Relaxed structures from a DFT study of the reaction (O)2Zr(C5H5)(NMe2)* + H2O → (O)2Zr(C5H5)(OH)* + HNMe2 (co-reactant's ligand exchange; following O-H* + ZrCp(NMe2)3 → O-Zr(C5H5)(NMe2)2* + HNMe2 and then O-H* + O-Zr(C5H5)(NMe2)2* → (O)2Zr(C5H5)(NMe2)* + HNMe2; the grafted Zr is bonded to three O of the surface) on hydroxylated monoclinic ZrO2(-111), with 4.5 bridging OH per nm²

They can include metastable forms and reference structures, such as a clean host or a free molecule. Learned potentials proposed many of the starting structures, and made any amorphous part.

A slab (C5H16O79Zr37), relaxed in r2SCAN+rVV10 with the first 45 atoms held:
137
Lattice="11.9703 0 0 -4.9808 11.1149 0 0 0 27.5" pbc="T T F"
H 0.136 2.003 6.001
H 6.455 5.707 6.001
H 0.808 9.414 6
H 7.439 2.71 6.131
H 1.79 6.416 6.131
H -3.862 10.115 6.135
O -0.314 2.757 6.399
O 6.005 6.461 6.4
O 0.357 10.167 6.4
O 7.946 3.331 6.665
O 2.297 7.037 6.664
O -3.355 10.739 6.665
O 10.665 0.424 7.316
O 5.014 4.129 7.315
O -0.636 7.834 7.316
O 4.15 0.677 7.63
O 8.146 0.699 7.563
Zr 9.684 2.355 7.648
O -1.501 4.382 7.631
O 2.496 4.404 7.561
Zr 4.033 6.059 7.648
O -3.154 8.109 7.562
O 4.819 8.087 7.63
Zr -1.617 9.764 7.648
Zr 3.741 2.632 8.046
Zr -1.91 6.337 8.046
Zr 4.411 10.042 8.046
Zr 6.226 0.108 8.101
Zr 0.575 3.813 8.1
Zr 6.894 7.518 8.101
O 1.75 2.014 8.175
O 8.07 5.719 8.178
O 2.42 9.424 8.178
Zr 0.501 0.4 8.405
Zr 6.821 4.106 8.405
Zr 1.17 7.811 8.405
O 5.89 2.14 8.743
O 0.24 5.845 8.743
O 6.559 9.55 8.743
O -0.659 2.231 9.026
O 5.661 5.936 9.027
O 0.01 9.641 9.027
O 8.57 3.07 9.241
O 2.919 6.775 9.241
O -2.731 10.48 9.24
O 3.786 3.005 9.982
O -1.857 6.71 9.999
O 4.479 10.449 9.977
O 6.674 0.188 10.301
O 1.028 3.899 10.31
O 7.358 7.588 10.324
O 0.246 0.313 10.54
O 6.571 4.033 10.539
O 0.908 7.721 10.546
Zr 5.559 2.03 10.84
Zr -0.099 5.737 10.855
Zr 6.229 9.441 10.853
O -1.411 4.169 11.033
O 4.921 7.878 11.011
O 4.251 0.464 11.064
Zr -0.264 2.324 11.134
Zr 6.04 6.042 11.17
Zr 2.97 7.269 11.249
Zr 0.396 9.742 11.168
Zr 8.612 3.548 11.28
Zr -2.68 10.951 11.272
O 4.082 5.449 11.399
O -1.561 9.125 11.423
O 9.764 1.739 11.457
Zr 8.423 0.173 11.562
Zr 2.772 3.874 11.579
Zr -2.876 7.559 11.605
O 1.797 1.858 11.89
O 8.101 5.562 11.931
O 2.468 9.299 11.854
O 7.295 1.996 12.065
O 1.651 5.705 12.111
O -3.997 9.392 12.091
O 4.571 2.988 12.403
O 5.184 10.297 12.429
O -1.106 6.588 12.478
O -0.16 2.918 13.133
O 6.098 6.508 13.201
O 0.442 10.13 13.194
O 3.349 7.375 13.388
O 8.906 3.632 13.487
O -2.303 11.046 13.454
O 8.139 0.082 13.67
O 2.448 3.751 13.677
O -3.19 7.46 13.73
Zr 2.208 9.185 14.009
O 0.205 0.218 14.074
Zr 1.546 1.75 14.054
Zr 7.828 5.48 14.075
Zr 2.137 5.8 14.319
O 0.937 7.578 14.275
Zr 7.705 2.025 14.411
Zr 4.568 3.257 14.351
Zr -1.056 6.989 14.427
Zr -3.599 9.489 14.356
Zr 5.244 10.745 14.364
O 5.687 1.41 14.471
Zr -1.223 3.58 14.647
O 6.604 3.855 14.567
O 6.438 8.927 14.737
O 4.176 5.232 14.807
Zr 4.969 7.299 14.77
Zr -0.649 10.94 14.772
O 9.823 1.674 14.932
O 0.211 5.219 14.874
O -1.492 8.937 14.984
O -2.316 5.403 15.133
O 4.003 9.221 15.116
O 3.288 1.81 15.157
O 0.392 2.585 15.723
O 1.266 10.005 15.692
O 6.674 6.351 15.778
O 3.014 6.891 16.027
O -3.231 10.573 16.071
H 0.926 3.141 16.298
H 6.42 5.595 16.319
O 7.531 1.632 16.422
H 2.536 7.651 16.379
H -2.673 10.183 16.751
O 4.513 0.358 16.993
H 3.889 1.093 17.038
Zr 6.573 0.153 17.151
H 3.504 8.845 17.972
H 9.445 0.175 18.516
C 2.982 9.621 18.513
C 3.497 10.908 18.81
H 1.011 8.689 18.973
C 1.675 9.537 19.049
C 7.488 0.504 19.52
C 1.375 10.776 19.66
H 7.57 1.524 19.868
H 0.446 11.033 20.146
